Relaxed crystal structures

LiGe2SbTe4 (R3m), relaxed in r2SCAN+rVV10:
{"group": "R3m", "cell": {"a": 4.231, "c": 42.476}, "sites": [["Li", "3a", 0, 0, 0], ["Sb", "3a", 0, 0, 0.7493], ["Ge", "3a", 0, 0, 0.5053], ["Ge", "3a", 0, 0, 0.2542], ["Te", "3a", 0, 0, 0.3716], ["Te", "3a", 0, 0, 0.1252], ["Te", "3a", 0, 0, 0.8737], ["Te", "3a", 0, 0, 0.6227]]}

PbSnGe2Te4 (Cm), relaxed in r2SCAN+rVV10:
{"group": "Cm", "cell": {"a": 7.756, "b": 4.34, "c": 14.585, "beta": 101.24}, "sites": [["Pb", "2a", 0.99, 0, 0.007], ["Ge", "2a", 0.7246, 0, 0.2603], ["Sn", "2a", 0.4827, 0, 0.5064], ["Ge", "2a", 0.2217, 0, 0.7525], ["Te", "2a", 0.3916, 0, 0.1413], ["Te", "2a", 0.1346, 0, 0.3718], ["Te", "2a", 0.8874, 0, 0.6329], ["Te", "2a", 0.6341, 0, 0.8635]]}

PbSn2GeTe4 (Cm), relaxed in r2SCAN+rVV10:
{"group": "Cm", "cell": {"a": 7.853, "b": 4.415, "c": 29.568, "beta": 101.1}, "sites": [["Pb", "2a", 0.987, 0, 0], ["Pb", "2a", 0.7425, 0, 0.1333], ["Sn", "2a", 0.4865, 0, 0.2632], ["Sn", "2a", 0.2262, 0, 0.3902], ["Ge", "2a", 0.9491, 0, 0.5103], ["Ge", "2a", 0.6895, 0, 0.6228], ["Sn", "2a", 0.4604, 0, 0.7426], ["Sn", "2a", 0.2236, 0, 0.8696], ["Te", "2a", 0.377, 0, 0.0642], ["Te", "2a", 0.1318, 0, 0.1979], ["Te", "2a", 0.8792, 0, 0.324], ["Te", "2a", 0.625, 0, 0.4508], ["Te", "2a", 0.3656, 0, 0.5641], ["Te", "2a", 0.1103, 0, 0.6775], ["Te", "2a", 0.8659, 0, 0.8043], ["Te", "2a", 0.6203, 0, 0.9305]]}
